Relaxed structures from a DFT study of the gas-phase abstraction HfCl4 + CH3 → HfCl3 + CH3Cl

They can include metastable forms and fragments. Learned potentials proposed many of the starting structures.

A free molecule (3 Cl and 1 Hf atoms, doublet), relaxed in ωB97X-D3(BJ):
4
pbc="F F F"
Hf 0 0 0
Cl 1.883 0.45 -1.29
Cl -1.359 1.744 0.723
Cl -0.523 -2.194 0.567

The reactants' complex (1 C, 4 Cl, 3 H and 1 Hf atoms, doublet), relaxed in ωB97X-D3(BJ):
9
pbc="F F F"
Hf 0.367 -0.89 -0.779
Cl 2.357 -0.265 0.265
Cl -1.163 -2.003 0.584
Cl 1.053 -2.557 -2.233
Cl -0.551 0.698 -2.221
C -0.489 1.189 1.039
H -0.16 0.692 1.955
H 0.134 1.983 0.618
H -1.548 1.154 0.772
